Relaxed structures: P6/mmm ScB2(11-20) on Fm-3m Cu(100)

2 cells of ScB2(11-20) on 6 of Cu(100), with [0001] along [001]; the film is strained by +1.1% and −1.7% in the plane and +0.1% along its normal. The learned potential PET-MAD placed the film on the substrate, for up to three pairs of terminations. DFT then relaxed up to 6 Å on each side of the interface, with the rest of the substrate held and the rest of the film rigid, and the same atoms of each slab alone.

The interface (32 B, 42 Cu and 16 Sc atoms), relaxed in r2SCAN+rVV10:
90
Lattice="2.5239 2.5239 0 -7.5718 7.5718 0 0 0 38.4" pbc="T T F"
Cu 0 2.523 7.485
Cu 2.524 2.523 7.485
Cu -2.524 5.047 7.485
Cu 0 5.047 7.485
Cu -5.048 7.57 7.485
Cu -2.524 7.571 7.485
Cu 1.261 1.261 9.203
Cu -1.263 3.784 9.203
Cu 1.261 3.784 9.203
Cu -3.787 6.308 9.203
Cu -1.263 6.308 9.203
Cu -3.787 8.832 9.203
Cu 0.001 0.001 10.981
Cu -2.523 2.525 10.981
Cu 0.001 2.525 10.981
Cu -5.047 5.049 10.981
Cu -2.523 5.049 10.981
Cu -5.047 7.573 10.981
Cu -1.262 1.262 12.735
Cu 1.262 1.262 12.735
Cu -3.786 3.786 12.735
Cu -1.262 3.786 12.735
Cu -6.31 6.31 12.735
Cu -3.786 6.31 12.735
Cu -2.501 2.543 14.49
Cu -0.022 2.505 14.491
Cu 2.511 2.511 14.491
Cu -5.029 5.071 14.49
Cu -2.51 5.061 14.491
Cu -5.067 7.55 14.491
Cu 1.238 1.238 16.244
Cu -3.761 3.81 16.244
Cu 1.19 3.71 16.264
Cu -1.188 3.862 16.261
Cu -3.709 6.383 16.261
Cu -3.862 8.761 16.264
Cu -0.171 1.961 18.08
Cu -2.346 3.093 18.081
Cu -4.476 5.224 18.081
Cu -5.608 7.399 18.079
Cu -2.083 5.486 18.857
Cu -5.479 9.662 18.854
Sc 0.005 3.788 19.944
Sc -3.781 7.574 19.944
B 0.075 1.282 20.072
B -2.588 3.77 20.073
B -3.799 4.981 20.073
B -6.287 7.644 20.071
B -0.622 1.912 21.559
B -1.891 3.14 21.559
B -4.429 5.678 21.56
Sc -1.91 5.659 21.582
B -5.657 6.947 21.559
Sc -5.651 9.489 21.581
B 0.015 1.27 23.139
B -2.528 3.781 23.14
Sc 0.006 3.788 23.113
B -3.787 5.04 23.14
B -6.298 7.583 23.14
Sc -3.78 7.574 23.114
B -0.626 1.902 24.698
B -1.887 3.15 24.698
B -4.419 5.682 24.698
Sc -1.888 5.681 24.703
B -5.666 6.942 24.698
Sc -5.673 9.468 24.703
B 0.006 1.264 26.27
B -2.518 3.789 26.269
Sc 0.005 3.788 26.27
B -3.78 5.05 26.27
B -6.304 7.575 26.269
Sc -3.781 7.574 26.27
B -0.625 1.894 27.82
B -1.888 3.158 27.821
B -4.411 5.68 27.82
Sc -1.888 5.682 27.838
B -5.674 6.944 27.821
Sc -5.674 9.468 27.838
Sc 0.004 3.788 29.347
Sc -3.782 7.574 29.347
B 0.022 1.247 29.408
B -2.535 3.804 29.405
B -3.764 5.033 29.408
B -6.321 7.59 29.405
B -0.687 1.96 30.79
B -1.827 3.097 30.791
B -4.473 5.746 30.79
B -5.613 6.883 30.791
Sc -1.888 5.681 31.025
Sc -5.674 9.467 31.025

The strained slab of P6/mmm ScB2(11-20) alone (32 B and 16 Sc atoms), relaxed in r2SCAN+rVV10:
48
Lattice="2.5239 2.5239 0 -7.5718 7.5718 0 0 0 25.6" pbc="T T F"
Sc 0.009 3.789 7.18
Sc -3.776 7.575 7.18
B 0.069 1.206 7.456
B -2.574 3.849 7.456
B -3.717 4.992 7.456
B -6.36 7.635 7.456
B -0.637 1.912 8.859
B -1.868 3.143 8.86
B -4.423 5.698 8.859
Sc -1.884 5.682 8.893
B -5.654 6.929 8.86
Sc -5.669 9.468 8.893
Sc 0.009 3.789 10.42
Sc -3.777 7.575 10.42
B 0.01 1.265 10.452
B -2.516 3.791 10.453
B -3.776 5.051 10.452
B -6.302 7.576 10.453
B -0.627 1.902 12.013
B -1.878 3.153 12.012
B -4.413 5.688 12.013
Sc -1.884 5.683 12.008
B -5.664 6.939 12.012
Sc -5.67 9.469 12.008
B 0.01 1.266 13.581
B -2.514 3.79 13.579
Sc 0.009 3.789 13.58
B -3.776 5.052 13.581
B -6.3 7.576 13.579
Sc -3.777 7.575 13.58
B -0.622 1.895 15.13
B -1.884 3.159 15.131
B -4.408 5.681 15.13
Sc -1.884 5.683 15.148
B -5.67 6.945 15.131
Sc -5.67 9.469 15.148
B 0.025 1.249 16.718
B -2.532 3.805 16.716
Sc 0.007 3.79 16.657
B -3.761 5.034 16.718
B -6.317 7.591 16.716
Sc -3.779 7.576 16.657
B -0.683 1.961 18.1
B -1.823 3.098 18.101
B -4.469 5.747 18.1
B -5.609 6.884 18.101
Sc -1.884 5.682 18.335
Sc -5.67 9.468 18.335
